Relaxed structures from a DFT study of the reaction SiH3Cl(g) → SiH3* + Cl* (dissociative adsorption) at the two atoms of one dimer (bare Si and bare Si) on otherwise Cl-covered Si(001)-2×1

They can include metastable forms, forms that only their symmetry keeps from distorting, and reference structures, such as a clean host or a free molecule. Many lattices were held, and may come from another functional. Learned potentials proposed many of the starting structures, and made any amorphous part.

A slab (15 Cl, 35 H and 113 Si atoms), relaxed in r2SCAN+rVV10 with the first 64 atoms held:
163
Lattice="15.3748 0 0 0 15.3748 0 0 0 27.5" pbc="T T F"
H 1.922 0.789 6
H 5.766 0.789 6
H 9.609 0.789 6
H 13.453 0.789 6
H 1.922 3.055 6
H 5.766 3.055 6
H 9.609 3.055 6
H 13.453 3.055 6
H 1.922 4.633 6
H 5.766 4.633 6
H 9.609 4.633 6
H 13.453 4.633 6
H 1.922 6.899 6
H 5.766 6.899 6
H 9.609 6.899 6
H 13.453 6.899 6
H 1.922 8.476 6
H 5.766 8.476 6
H 9.609 8.476 6
H 13.453 8.476 6
H 1.922 10.742 6
H 5.766 10.742 6
H 9.609 10.742 6
H 13.453 10.742 6
H 1.922 12.32 6
H 5.766 12.32 6
H 9.609 12.32 6
H 13.453 12.32 6
H 1.922 14.586 6
H 5.766 14.586 6
H 9.609 14.586 6
H 13.453 14.586 6
Si 1.922 1.922 6.968
Si 5.766 1.922 6.968
Si 9.609 1.922 6.968
Si 13.453 1.922 6.968
Si 1.922 5.766 6.968
Si 5.766 5.766 6.968
Si 9.609 5.766 6.968
Si 13.453 5.766 6.968
Si 1.922 9.609 6.968
Si 5.766 9.609 6.968
Si 9.609 9.609 6.968
Si 13.453 9.609 6.968
Si 1.922 13.453 6.968
Si 5.766 13.453 6.968
Si 9.609 13.453 6.968
Si 13.453 13.453 6.968
Si 0 1.922 8.327
Si 3.844 1.922 8.327
Si 7.687 1.922 8.327
Si 11.531 1.922 8.327
Si 0 5.766 8.327
Si 3.844 5.766 8.327
Si 7.687 5.766 8.327
Si 11.531 5.766 8.327
Si 0 9.609 8.327
Si 3.844 9.609 8.327
Si 7.687 9.609 8.327
Si 11.531 9.609 8.327
Si 0 13.453 8.327
Si 3.844 13.453 8.327
Si 7.687 13.453 8.327
Si 11.531 13.453 8.327
Si 3.872 0 9.682
Si 7.655 0 9.68
Si 11.562 0 9.682
Si 15.344 0 9.682
Si 3.875 3.844 9.683
Si 7.657 3.844 9.682
Si 11.561 3.843 9.682
Si 15.342 3.845 9.685
Si 3.874 7.687 9.682
Si 7.661 7.687 9.685
Si 11.562 7.687 9.684
Si 15.342 7.687 9.685
Si 3.875 11.531 9.683
Si 7.657 11.531 9.682
Si 11.562 11.531 9.682
Si 15.342 11.53 9.685
Si 1.921 0 10.962
Si 9.607 0 10.955
Si 1.921 3.843 10.96
Si 9.61 3.844 10.959
Si 1.922 7.687 10.96
Si 9.613 7.688 10.967
Si 1.922 11.532 10.96
Si 9.61 11.531 10.959
Si 5.764 0 11.113
Si 13.453 0 11.115
Si 5.767 3.845 11.116
Si 13.449 3.847 11.12
Si 5.767 7.687 11.114
Si 13.451 7.687 11.121
Si 5.767 11.53 11.116
Si 13.45 11.527 11.12
Si 1.921 1.922 12.283
Si 9.607 1.92 12.275
Si 1.924 5.765 12.279
Si 9.62 5.761 12.284
Si 1.923 9.61 12.28
Si 9.62 9.614 12.283
Si 1.921 13.452 12.283
Si 9.607 13.455 12.275
Si 5.764 1.921 12.51
Si 13.452 1.922 12.511
Si 5.772 5.768 12.513
Si 13.443 5.768 12.523
Si 5.772 9.606 12.512
Si 13.443 9.607 12.523
Si 5.763 13.454 12.51
Si 13.452 13.453 12.511
Si 0.092 1.922 13.763
Si 3.75 1.921 13.762
Si 7.778 1.921 13.756
Si 11.435 1.919 13.754
Si 0.093 5.764 13.758
Si 3.755 5.763 13.758
Si 7.792 5.771 13.759
Si 11.43 5.783 13.786
Si 0.093 9.61 13.759
Si 3.755 9.611 13.758
Si 7.792 9.604 13.758
Si 11.429 9.593 13.783
Si 0.092 13.451 13.763
Si 3.75 13.453 13.762
Si 7.778 13.455 13.756
Si 11.435 13.457 13.754
Si 0.71 -0.001 14.973
Si 3.129 0 14.974
Si 8.396 0 14.97
Si 10.814 0.001 14.969
Si 0.712 3.845 14.974
Si 3.132 3.844 14.973
Si 8.394 3.843 14.964
Si 10.81 3.837 14.964
Si 0.724 7.686 14.959
Si 3.139 7.687 14.966
Si 8.426 7.688 14.978
Si 0.712 11.529 14.974
Si 3.132 11.53 14.972
Si 8.394 11.532 14.963
Si 10.81 11.538 14.963
Si 10.85 7.689 15.058
Cl 0.004 -0.001 16.906
Cl 3.831 0.001 16.908
Cl 7.691 -0.001 16.903
Cl 11.521 0.002 16.902
Cl 3.842 3.846 16.904
Cl 7.696 3.846 16.901
Cl 11.467 3.78 16.918
Cl 0.004 3.853 16.908
Cl 0.045 7.682 16.905
Cl 3.827 7.686 16.904
Cl 7.609 7.689 16.872
Cl 0.003 11.521 16.907
Cl 3.84 11.526 16.904
Cl 7.693 11.53 16.899
Cl 11.468 11.594 16.917
Si 11.694 7.696 17.263
H 12.508 6.48 17.475
H 12.528 8.901 17.46
H 10.542 7.711 18.195

A slab (15 Cl, 35 H and 113 Si atoms), relaxed in r2SCAN+rVV10 with the first 64 atoms held:
163
Lattice="15.3748 0 0 0 15.3748 0 0 0 27.5" pbc="T T F"
H 1.922 0.789 6
H 5.766 0.789 6
H 9.609 0.789 6
H 13.453 0.789 6
H 1.922 3.055 6
H 5.766 3.055 6
H 9.609 3.055 6
H 13.453 3.055 6
H 1.922 4.633 6
H 5.766 4.633 6
H 9.609 4.633 6
H 13.453 4.633 6
H 1.922 6.899 6
H 5.766 6.899 6
H 9.609 6.899 6
H 13.453 6.899 6
H 1.922 8.476 6
H 5.766 8.476 6
H 9.609 8.476 6
H 13.453 8.476 6
H 1.922 10.742 6
H 5.766 10.742 6
H 9.609 10.742 6
H 13.453 10.742 6
H 1.922 12.32 6
H 5.766 12.32 6
H 9.609 12.32 6
H 13.453 12.32 6
H 1.922 14.586 6
H 5.766 14.586 6
H 9.609 14.586 6
H 13.453 14.586 6
Si 1.922 1.922 6.968
Si 5.766 1.922 6.968
Si 9.609 1.922 6.968
Si 13.453 1.922 6.968
Si 1.922 5.766 6.968
Si 5.766 5.766 6.968
Si 9.609 5.766 6.968
Si 13.453 5.766 6.968
Si 1.922 9.609 6.968
Si 5.766 9.609 6.968
Si 9.609 9.609 6.968
Si 13.453 9.609 6.968
Si 1.922 13.453 6.968
Si 5.766 13.453 6.968
Si 9.609 13.453 6.968
Si 13.453 13.453 6.968
Si 0 1.922 8.327
Si 3.844 1.922 8.327
Si 7.687 1.922 8.327
Si 11.531 1.922 8.327
Si 0 5.766 8.327
Si 3.844 5.766 8.327
Si 7.687 5.766 8.327
Si 11.531 5.766 8.327
Si 0 9.609 8.327
Si 3.844 9.609 8.327
Si 7.687 9.609 8.327
Si 11.531 9.609 8.327
Si 0 13.453 8.327
Si 3.844 13.453 8.327
Si 7.687 13.453 8.327
Si 11.531 13.453 8.327
Si 3.876 0 9.684
Si 7.659 0 9.686
Si 11.559 0 9.684
Si 15.343 0 9.682
Si 3.873 3.844 9.683
Si 7.654 3.841 9.679
Si 11.562 3.842 9.68
Si 15.337 3.845 9.686
Si 3.873 7.687 9.682
Si 7.663 7.687 9.682
Si 11.564 7.687 9.682
Si 15.341 7.687 9.683
Si 3.873 11.531 9.684
Si 7.654 11.533 9.679
Si 11.562 11.533 9.68
Si 15.337 11.53 9.686
Si 9.607 3.836 10.949
Si 9.607 11.539 10.949
Si 1.921 -0.001 10.96
Si 9.609 0 10.971
Si 1.919 3.842 10.959
Si 1.92 7.687 10.959
Si 9.613 7.688 10.961
Si 1.919 11.531 10.96
Si 5.768 0 11.12
Si 13.452 0 11.115
Si 5.766 3.844 11.116
Si 13.445 3.852 11.126
Si 5.769 7.688 11.11
Si 13.454 7.687 11.12
Si 5.766 11.531 11.117
Si 13.445 11.523 11.126
Si 1.921 1.921 12.28
Si 9.612 1.926 12.286
Si 1.918 5.765 12.279
Si 9.642 5.754 12.266
Si 1.918 9.608 12.28
Si 9.642 9.621 12.266
Si 9.612 13.449 12.287
Si 1.921 13.452 12.282
Si 5.767 1.924 12.517
Si 13.449 1.922 12.511
Si 5.768 5.771 12.51
Si 13.423 5.775 12.528
Si 5.769 9.604 12.512
Si 13.424 9.6 12.528
Si 5.766 13.451 12.518
Si 13.449 13.453 12.511
Si 7.8 5.752 13.737
Si 7.801 9.623 13.738
Si 0.09 1.921 13.758
Si 3.749 1.92 13.763
Si 7.783 1.927 13.769
Si 11.441 1.93 13.771
Si 0.082 5.766 13.754
Si 3.75 5.763 13.758
Si 11.412 5.857 13.795
Si 11.413 9.519 13.795
Si 0.082 9.606 13.754
Si 3.75 9.609 13.76
Si 7.782 13.448 13.77
Si 11.441 13.446 13.77
Si 0.09 13.451 13.759
Si 3.749 13.452 13.764
Si 8.676 7.687 14.74
Si 0.707 -0.001 14.97
Si 3.125 -0.001 14.974
Si 8.402 0.001 14.975
Si 10.821 0 14.976
Si 0.706 3.846 14.966
Si 3.124 3.844 14.97
Si 8.432 3.85 14.964
Si 10.849 3.882 14.952
Si 0.702 7.686 14.967
Si 3.121 7.686 14.964
Si 0.705 11.526 14.967
Si 3.124 11.529 14.971
Si 8.434 11.525 14.965
Si 10.851 11.494 14.951
Si 10.994 7.688 15.267
Cl -0.001 0 16.903
Cl 7.691 0.002 16.91
Cl 11.514 -0.001 16.916
Cl 0.001 3.84 16.901
Cl 3.831 3.848 16.906
Cl 7.727 3.897 16.911
Cl 11.518 3.891 16.91
Cl 3.846 7.683 16.9
Cl 7.556 7.684 16.885
Cl 15.351 7.682 16.896
Cl 3.831 11.526 16.908
Cl 7.732 11.474 16.913
Cl 11.523 11.491 16.907
Cl 15.373 11.529 16.902
Cl 3.826 15.373 16.911
H 9.869 6.431 18.153
H 9.871 8.921 18.165
Si 9.112 7.676 18.35
H 8.299 7.67 19.582

A slab (15 Cl, 35 H and 113 Si atoms), relaxed in r2SCAN+rVV10 with the first 64 atoms held:
163
Lattice="15.3748 0 0 0 15.3748 0 0 0 27.5" pbc="T T F"
H 1.922 0.789 6
H 5.766 0.789 6
H 9.609 0.789 6
H 13.453 0.789 6
H 1.922 3.055 6
H 5.766 3.055 6
H 9.609 3.055 6
H 13.453 3.055 6
H 1.922 4.633 6
H 5.766 4.633 6
H 9.609 4.633 6
H 13.453 4.633 6
H 1.922 6.899 6
H 5.766 6.899 6
H 9.609 6.899 6
H 13.453 6.899 6
H 1.922 8.476 6
H 5.766 8.476 6
H 9.609 8.476 6
H 13.453 8.476 6
H 1.922 10.742 6
H 5.766 10.742 6
H 9.609 10.742 6
H 13.453 10.742 6
H 1.922 12.32 6
H 5.766 12.32 6
H 9.609 12.32 6
H 13.453 12.32 6
H 1.922 14.586 6
H 5.766 14.586 6
H 9.609 14.586 6
H 13.453 14.586 6
Si 1.922 1.922 6.968
Si 5.766 1.922 6.968
Si 9.609 1.922 6.968
Si 13.453 1.922 6.968
Si 1.922 5.766 6.968
Si 5.766 5.766 6.968
Si 9.609 5.766 6.968
Si 13.453 5.766 6.968
Si 1.922 9.609 6.968
Si 5.766 9.609 6.968
Si 9.609 9.609 6.968
Si 13.453 9.609 6.968
Si 1.922 13.453 6.968
Si 5.766 13.453 6.968
Si 9.609 13.453 6.968
Si 13.453 13.453 6.968
Si 0 1.922 8.327
Si 3.844 1.922 8.327
Si 7.687 1.922 8.327
Si 11.531 1.922 8.327
Si 0 5.766 8.327
Si 3.844 5.766 8.327
Si 7.687 5.766 8.327
Si 11.531 5.766 8.327
Si 0 9.609 8.327
Si 3.844 9.609 8.327
Si 7.687 9.609 8.327
Si 11.531 9.609 8.327
Si 0 13.453 8.327
Si 3.844 13.453 8.327
Si 7.687 13.453 8.327
Si 11.531 13.453 8.327
Si 3.873 0 9.683
Si 7.653 0 9.681
Si 11.557 0 9.683
Si 15.343 0 9.682
Si 3.879 3.845 9.686
Si 7.652 3.843 9.68
Si 11.563 3.841 9.677
Si 15.345 3.845 9.684
Si 3.878 7.687 9.684
Si 7.653 7.689 9.684
Si 11.553 7.688 9.683
Si 15.344 7.688 9.682
Si 3.88 11.53 9.686
Si 7.656 11.531 9.685
Si 11.563 11.533 9.679
Si 15.343 11.53 9.686
Si 9.609 3.838 10.946
Si 1.92 0.001 10.961
Si 9.603 -0.001 10.961
Si 1.923 3.844 10.961
Si 1.923 7.688 10.958
Si 9.604 7.691 10.965
Si 1.924 11.532 10.96
Si 9.614 11.534 10.956
Si 5.763 0 11.118
Si 13.45 0 11.114
Si 13.449 3.844 11.115
Si 5.769 3.854 11.127
Si 5.764 7.688 11.124
Si 13.448 7.689 11.109
Si 5.769 11.522 11.128
Si 13.447 11.529 11.119
Si 1.92 1.923 12.283
Si 9.598 1.924 12.274
Si 1.923 5.767 12.281
Si 9.566 5.754 12.265
Si 1.924 9.609 12.28
Si 9.577 9.617 12.284
Si 1.919 13.453 12.282
Si 9.599 13.453 12.279
Si 5.764 1.924 12.512
Si 13.45 1.922 12.51
Si 5.789 5.774 12.533
Si 13.447 5.773 12.508
Si 5.789 9.602 12.533
Si 13.443 9.601 12.516
Si 5.763 13.452 12.512
Si 13.447 13.453 12.512
Si 11.43 1.915 13.749
Si 11.414 5.753 13.732
Si 0.089 1.922 13.763
Si 3.749 1.922 13.763
Si 7.775 1.934 13.765
Si 0.089 5.763 13.757
Si 3.755 5.772 13.76
Si 7.8 5.858 13.801
Si 7.798 9.523 13.805
Si 0.09 9.61 13.754
Si 3.754 9.605 13.762
Si 11.421 9.623 13.769
Si 7.773 13.443 13.767
Si 0.088 13.452 13.76
Si 3.748 13.453 13.763
Si 11.428 13.455 13.756
Si 10.5 7.68 14.731
Si 10.796 3.84 14.938
Si 0.705 -0.001 14.972
Si 3.124 0.001 14.975
Si 8.385 0.002 14.967
Si 10.803 0.001 14.971
Si 0.715 3.844 14.971
Si 3.133 3.849 14.967
Si 8.376 3.881 14.957
Si 0.7 7.687 14.964
Si 3.122 7.688 14.979
Si 0.71 11.529 14.969
Si 3.129 11.528 14.969
Si 8.369 11.499 14.964
Si 10.789 11.543 14.967
Si 8.189 7.69 15.284
H 11.343 7.637 16.309
Cl 3.815 0.004 16.914
Cl 7.675 0.011 16.9
Cl 11.501 0.022 16.908
Cl 0.027 3.848 16.914
Cl 3.837 3.85 16.902
Cl 7.72 3.877 16.917
Cl 11.608 3.873 16.851
Cl 3.834 7.693 16.912
Cl 15.295 7.688 16.881
Cl 0.006 11.52 16.905
Cl 3.828 11.536 16.906
Cl 7.695 11.508 16.915
Cl 11.548 11.556 16.886
Cl 15.367 15.372 16.903
H 9.872 6.143 17.564
Si 10.879 7.195 17.743
H 12.148 6.796 18.379
Cl 10.102 8.83 18.629
